Relaxed structures from a DFT study of HCl adsorbed on bare NiSi(010), in the setting Pnma, whose b is the shortest axis

They can include metastable forms and reference structures, such as a clean host or a free molecule. Learned potentials proposed many of the starting structures, and made any amorphous part.

A slab (ClHNi40Si40), relaxed in rev-vdW-DF2 with the first 32 atoms held:
82
Lattice="10.2708 0 0 0 11.1947 0 0 0 24.216" pbc="T T F"
Si 4.219 0.472 5.045
Si 9.354 0.472 5.045
Si 1.651 2.326 5.045
Si 6.787 2.326 5.045
Ni 5.093 3.853 5.045
Ni 10.229 3.853 5.045
Ni 2.526 4.543 5.045
Ni 7.661 4.543 5.045
Si 4.219 6.07 5.045
Si 9.354 6.07 5.045
Si 1.651 7.924 5.045
Si 6.787 7.924 5.045
Ni 5.093 9.451 5.045
Ni 10.229 9.451 5.045
Ni 2.526 10.139 5.045
Ni 7.661 10.139 5.045
Ni 2.609 1.055 6.734
Ni 7.745 1.055 6.734
Ni 0.041 1.744 6.734
Ni 5.177 1.744 6.734
Si 3.484 3.271 6.734
Si 8.62 3.271 6.734
Si 0.916 5.125 6.734
Si 6.052 5.125 6.734
Ni 2.609 6.652 6.734
Ni 7.745 6.652 6.734
Ni 0.041 7.341 6.734
Ni 5.177 7.341 6.734
Si 3.484 8.869 6.734
Si 8.62 8.869 6.734
Si 0.916 10.723 6.734
Si 6.052 10.723 6.734
Si 4.207 5.901 8.265
Si 9.34 5.903 8.266
Si 1.636 8.088 8.272
Si 6.772 8.087 8.273
Ni 5.075 3.756 8.433
Ni 10.209 3.758 8.436
Ni 2.493 4.436 8.425
Ni 7.627 4.437 8.423
Ni 10.191 9.565 8.446
Si 4.179 0.573 8.482
Si 9.314 0.573 8.478
Si 1.635 2.22 8.502
Si 6.772 2.217 8.506
Ni 5.057 9.567 8.452
Ni 2.496 10.236 8.461
Ni 7.633 10.235 8.451
Ni 2.601 6.665 9.716
Ni 7.737 6.669 9.721
Ni 0.035 7.308 9.706
Ni 5.174 7.304 9.708
Si 0.894 5.194 9.99
Si 6.032 5.19 9.99
Si 3.47 8.778 9.982
Si 8.605 8.79 9.986
Ni 0.005 1.718 10.249
Si 8.666 3.354 10.25
Ni 5.14 1.708 10.264
Si 3.532 3.349 10.254
Si 0.894 10.697 10.287
Si 6.071 10.688 10.284
Ni 2.574 1.109 10.358
Ni 7.719 1.113 10.363
Ni 2.492 4.97 11.613
Ni 7.628 4.97 11.617
Ni 5.062 9.028 11.575
Ni 10.19 9.017 11.591
Ni 2.452 9.797 11.647
Si 1.59 2.769 11.714
Si 6.742 2.762 11.723
Ni 5.034 4.217 11.705
Ni 10.162 4.227 11.707
Si 4.319 6.451 11.697
Si 9.449 6.464 11.698
Si 1.749 7.559 11.687
Si 6.884 7.562 11.691
Ni 7.607 9.796 11.675
Si 4.162 0.087 11.813
Si 9.314 0.11 11.854
H 9.718 0.682 13.189
Cl 4.547 0.774 13.77

A slab (ClHNi40Si40), relaxed in vdW-DF2 with the first 32 atoms held:
82
Lattice="10.5823 0 0 0 11.5342 0 0 0 24.9504" pbc="T T F"
Si 4.347 0.486 5.198
Si 9.638 0.486 5.198
Si 1.701 2.396 5.198
Si 6.992 2.396 5.198
Ni 5.248 3.97 5.198
Ni 10.54 3.97 5.198
Ni 2.602 4.68 5.198
Ni 7.894 4.68 5.198
Si 4.347 6.254 5.198
Si 9.638 6.254 5.198
Si 1.701 8.164 5.198
Si 6.992 8.164 5.198
Ni 5.248 9.738 5.198
Ni 10.54 9.738 5.198
Ni 2.602 10.447 5.198
Ni 7.894 10.447 5.198
Ni 2.688 1.087 6.938
Ni 7.98 1.087 6.938
Ni 0.043 1.796 6.938
Ni 5.334 1.796 6.938
Si 3.59 3.37 6.938
Si 8.881 3.37 6.938
Si 0.944 5.28 6.938
Si 6.236 5.28 6.938
Ni 2.688 6.854 6.938
Ni 7.98 6.854 6.938
Ni 0.043 7.564 6.938
Ni 5.334 7.564 6.938
Si 3.59 9.138 6.938
Si 8.881 9.138 6.938
Si 0.944 11.048 6.938
Si 6.236 11.048 6.938
Si 9.599 0.489 8.645
Si 4.315 6.199 8.613
Si 9.605 6.197 8.611
Si 1.664 8.209 8.623
Si 6.952 8.207 8.622
Si 4.308 0.495 8.66
Si 1.685 2.393 8.678
Si 6.971 2.389 8.684
Ni 5.256 3.972 8.655
Ni 10.545 3.973 8.655
Ni 2.607 4.631 8.662
Ni 7.894 4.632 8.659
Ni 5.247 9.796 8.694
Ni 10.539 9.796 8.696
Ni 2.607 10.441 8.669
Ni 7.898 10.441 8.658
Ni 2.652 6.879 10.302
Ni 7.943 6.881 10.302
Ni 0.006 7.504 10.297
Ni 5.301 7.5 10.303
Si 3.579 9.042 10.335
Si 8.864 9.049 10.332
Ni 5.309 1.748 10.427
Ni 0.015 1.765 10.381
Si 3.633 3.346 10.421
Si 8.918 3.349 10.413
Si 0.948 5.33 10.351
Si 6.242 5.328 10.354
Si 0.947 11.15 10.436
Si 6.275 11.128 10.42
Ni 2.68 1.156 10.5
Ni 7.979 1.155 10.495
Ni 5.22 9.697 11.795
Ni 10.498 9.697 11.8
Ni 5.235 4.062 11.926
Ni 10.511 4.07 11.925
Ni 2.581 4.724 11.897
Ni 7.876 4.726 11.903
Ni 2.546 10.339 11.862
Ni 7.855 10.34 11.887
Si 1.657 2.608 12.035
Si 6.982 2.599 12.049
Si 1.653 8.203 12.035
Si 6.958 8.203 12.044
Si 4.292 0.287 12.109
Si 9.595 0.315 12.125
Si 4.345 6.198 12.055
Si 9.632 6.21 12.052
H 9.885 0.962 13.441
Cl 4.526 1.026 14.113

A slab (ClHNi40Si40), relaxed in RPBE with the first 32 atoms held:
82
Lattice="10.3644 0 0 0 11.2968 0 0 0 24.4368" pbc="T T F"
Si 4.257 0.476 5.091
Si 9.44 0.476 5.091
Si 1.666 2.347 5.091
Si 6.848 2.347 5.091
Ni 5.14 3.889 5.091
Ni 10.322 3.889 5.091
Ni 2.549 4.584 5.091
Ni 7.731 4.584 5.091
Si 4.257 6.125 5.091
Si 9.44 6.125 5.091
Si 1.666 7.996 5.091
Si 6.848 7.996 5.091
Ni 5.14 9.537 5.091
Ni 10.322 9.537 5.091
Ni 2.549 10.232 5.091
Ni 7.731 10.232 5.091
Ni 2.633 1.065 6.795
Ni 7.816 1.065 6.795
Ni 0.042 1.759 6.795
Ni 5.224 1.759 6.795
Si 3.516 3.301 6.795
Si 8.699 3.301 6.795
Si 0.924 5.171 6.795
Si 6.107 5.171 6.795
Ni 2.633 6.713 6.795
Ni 7.816 6.713 6.795
Ni 0.042 7.408 6.795
Ni 5.224 7.408 6.795
Si 3.516 8.95 6.795
Si 8.699 8.95 6.795
Si 0.924 10.82 6.795
Si 6.107 10.82 6.795
Si 4.252 5.92 8.314
Si 9.433 5.922 8.316
Si 1.658 8.2 8.32
Si 6.841 8.2 8.32
Ni 5.122 3.77 8.522
Ni 10.303 3.773 8.523
Ni 2.511 4.457 8.513
Ni 7.692 4.459 8.51
Ni 5.097 9.673 8.535
Ni 10.278 9.669 8.527
Ni 2.519 10.351 8.548
Ni 7.701 10.35 8.537
Si 4.231 0.594 8.569
Si 9.412 0.591 8.562
Si 1.662 2.223 8.588
Si 6.845 2.221 8.593
Ni 2.621 6.728 9.737
Ni 7.804 6.732 9.742
Ni 0.031 7.38 9.73
Ni 5.217 7.376 9.729
Si 0.886 5.261 10.071
Si 6.071 5.257 10.07
Si 3.491 8.85 10.063
Si 8.672 8.862 10.067
Ni 0.005 1.726 10.37
Ni 5.185 1.714 10.395
Si 3.577 3.387 10.367
Si 8.757 3.391 10.363
Si 0.899 10.785 10.402
Si 6.12 10.776 10.405
Ni 2.598 1.119 10.48
Ni 7.787 1.124 10.482
Ni 2.515 5.07 11.7
Ni 7.697 5.069 11.704
Si 1.766 7.58 11.747
Ni 10.278 9.049 11.694
Ni 5.104 9.056 11.678
Si 6.799 2.846 11.779
Si 1.6 2.853 11.768
Ni 5.076 4.311 11.829
Ni 10.25 4.32 11.831
Si 4.358 6.571 11.762
Si 9.534 6.581 11.765
Si 6.951 7.583 11.752
Ni 2.471 9.848 11.762
Ni 7.674 9.846 11.792
Si 4.199 0.048 11.938
Si 9.4 0.072 11.96
H 9.8 0.614 13.311
Cl 4.553 0.662 13.938
